Relaxed crystal structures

FeRhO3 (P63/mmc), relaxed in PBE0:
{"group": "P6_3/mmc", "cell": {"a": 3.207, "c": 11.843}, "sites": [["Rh", "2a", 0, 0, 0], ["Fe", "2c", "1/3", "2/3", 0.25], ["O", "2d", "1/3", "2/3", 0.75], ["O", "4f", "1/3", "2/3", 0.0776]]}
